Relaxed structures: I41md NbP(001) on Cmcm Gd3NbO7(010)

5 cells of NbP(001) on 1 of Gd3NbO7(010), with [120] along [100]; the film is strained by +0.8% and −0.4% in the plane and −0.1% along its normal. The learned potential PET-MAD placed the film on the substrate, for up to three pairs of terminations. DFT then relaxed up to 6 Å on each side of the interface, with the rest of the substrate held and the rest of the film rigid, and the same atoms of each slab alone.

The interface (24 Gd, 33 Nb, 56 O and 25 P atoms), relaxed in r2SCAN+rVV10:
138
Lattice="7.4295 0 0 0 7.5122 0 0 0 50.4" pbc="T T F"
O 7.335 5.635 6.972
Gd 1.547 5.61 8.232
Gd 5.756 5.65 8.3
O 3.644 5.625 9.001
O 1.539 0.115 9.231
O 5.791 0.143 9.33
O 1.534 3.604 9.25
O 5.805 3.636 9.287
O 7.403 5.635 9.879
Nb 7.361 0.064 10.426
Nb 7.415 3.691 10.414
Gd 3.731 3.886 10.548
Gd 3.456 7.41 10.504
O 7.427 1.883 11.189
O 3.72 1.876 11.599
O 1.428 4.003 11.82
O 5.974 3.968 11.842
O 1.549 7.329 11.789
O 3.734 5.658 11.857
O 6.204 7.237 11.936
Gd 1.722 1.889 12.894
Gd 5.713 1.872 12.893
Gd 1.943 5.657 13.248
Gd 5.481 5.612 13.277
O 0 1.878 14.268
O 0 5.634 14.336
O 2.255 0.239 14.397
O 5.174 0.239 14.397
O 2.255 3.517 14.397
O 5.174 3.517 14.397
O 3.715 5.634 15.004
Gd 0 0 15.702
Nb 3.715 0 15.702
Gd 0 3.756 15.702
Nb 3.715 3.756 15.702
O 3.715 1.878 16.399
O 2.255 3.995 17.006
O 5.174 3.995 17.006
O 2.255 7.274 17.006
O 5.174 7.274 17.006
O 0 1.878 17.067
O 0 5.634 17.135
Gd 1.99 1.878 18.146
Gd 5.439 1.878 18.146
Gd 1.725 5.634 18.529
Gd 5.705 5.634 18.529
O 3.715 1.878 19.54
O 3.715 5.634 19.607
O 1.46 0.239 19.669
O 5.97 0.239 19.669
O 1.46 3.517 19.669
O 5.97 3.517 19.669
O 0 5.634 20.275
Nb 0 0 20.973
Gd 3.715 0 20.973
Nb 0 3.756 20.973
Gd 3.715 3.756 20.973
O 0 1.878 21.671
O 3.715 1.878 22.339
O 1.46 3.995 22.277
O 5.97 3.995 22.277
O 1.46 7.274 22.277
O 5.97 7.274 22.277
O 3.715 5.634 22.406
Gd 1.767 1.898 23.413
Gd 5.666 1.86 23.401
Gd 5.423 5.611 23.825
Gd 2.008 5.657 23.827
O 7.425 1.896 24.798
O 5.227 0.2 24.919
O 2.359 0.275 24.916
O 5.021 3.477 24.871
O 2.206 3.562 24.924
O 0 5.633 25.041
O 3.72 5.638 25.589
Gd 7.231 0.115 26.119
Gd 0.218 3.656 26.148
Nb 3.755 3.797 26.345
Nb 3.69 7.468 26.362
O 3.722 1.88 26.951
O 0.022 1.871 27.545
O 2.138 3.849 27.497
O 5.277 3.945 27.496
O 5.315 7.425 27.495
O 2.218 7.312 27.556
Gd 1.967 1.826 28.549
Gd 5.497 1.938 28.531
O 3.737 1.936 29.972
Nb 4.499 0.591 31.465
Nb 3.005 3.278 31.455
Nb 0.021 1.937 31.55
Nb 6.035 4.897 31.56
Nb 1.497 6.425 31.567
P 3.768 5.685 32.257
P 6.698 7.2 32.35
P 2.223 1.123 32.428
P 5.266 2.732 32.446
P 0.817 4.158 32.363
Nb 0.775 0.411 34.304
Nb 3.751 1.927 34.301
Nb 6.734 3.44 34.31
Nb 2.277 4.94 34.272
Nb 5.237 6.423 34.268
P 5.977 1.17 35.243
P 1.529 2.68 35.244
P 4.492 4.185 35.241
P 0.043 5.682 35.241
P 3.021 7.179 35.238
Nb 2.269 1.174 37.133
Nb 5.24 2.677 37.133
Nb 0.783 4.179 37.133
Nb 3.755 5.682 37.133
Nb 6.726 7.184 37.133
P 4.499 0.423 38.074
P 0.042 1.925 38.074
P 3.013 3.428 38.074
P 5.985 4.93 38.074
P 1.527 6.432 38.074
Nb 5.988 1.172 39.965
Nb 1.53 2.675 39.965
Nb 4.502 4.177 39.965
Nb 0.044 5.679 39.965
Nb 3.016 7.182 39.965
P 0.787 0.42 40.927
P 3.759 1.923 40.927
P 6.731 3.425 40.927
P 2.273 4.927 40.927
P 5.245 6.43 40.927
Nb 4.503 0.419 42.862
Nb 0.045 1.921 42.862
Nb 3.017 3.424 42.862
Nb 5.989 4.926 42.862
Nb 1.531 6.428 42.862
P 2.272 1.169 43.741
P 5.244 2.671 43.741
P 0.787 4.174 43.741
P 3.758 5.676 43.741
P 6.73 7.179 43.741

The strained slab of I41md NbP(001) alone (25 Nb and 25 P atoms), relaxed in r2SCAN+rVV10:
50
Lattice="7.4295 0 0 0 7.5122 0 0 0 25.6" pbc="T T F"
Nb 4.516 0.421 6.649
Nb 0.059 1.923 6.649
Nb 3.032 3.424 6.65
Nb 6.004 4.926 6.652
Nb 1.545 6.429 6.651
P 2.288 1.171 7.471
P 5.26 2.673 7.472
P 0.803 4.175 7.471
P 3.774 5.678 7.47
P 6.745 7.181 7.47
Nb 0.803 0.42 9.39
Nb 3.775 1.922 9.391
Nb 6.747 3.425 9.391
Nb 2.289 4.927 9.39
Nb 5.261 6.43 9.39
P 6.003 1.171 10.343
P 1.546 2.674 10.343
P 4.518 4.176 10.343
P 0.06 5.679 10.343
P 3.032 7.181 10.342
Nb 2.289 1.172 12.232
Nb 5.261 2.674 12.232
Nb 0.803 4.176 12.232
Nb 3.775 5.679 12.232
Nb 6.747 7.181 12.232
P 4.519 0.42 13.172
P 0.062 1.922 13.172
P 3.034 3.425 13.172
P 6.005 4.927 13.172
P 1.548 6.43 13.172
Nb 6.008 1.169 15.064
Nb 1.55 2.672 15.064
Nb 4.522 4.174 15.064
Nb 0.065 5.677 15.064
Nb 3.036 7.179 15.064
P 0.808 0.417 16.026
P 3.78 1.92 16.026
P 6.751 3.422 16.026
P 2.294 4.925 16.026
P 5.265 6.427 16.026
Nb 4.523 0.416 17.961
Nb 0.066 1.918 17.961
Nb 3.037 3.421 17.961
Nb 6.009 4.923 17.961
Nb 1.551 6.426 17.961
P 2.293 1.166 18.84
P 5.265 2.668 18.84
P 0.807 4.171 18.84
P 3.779 5.673 18.84
P 6.75 7.176 18.84
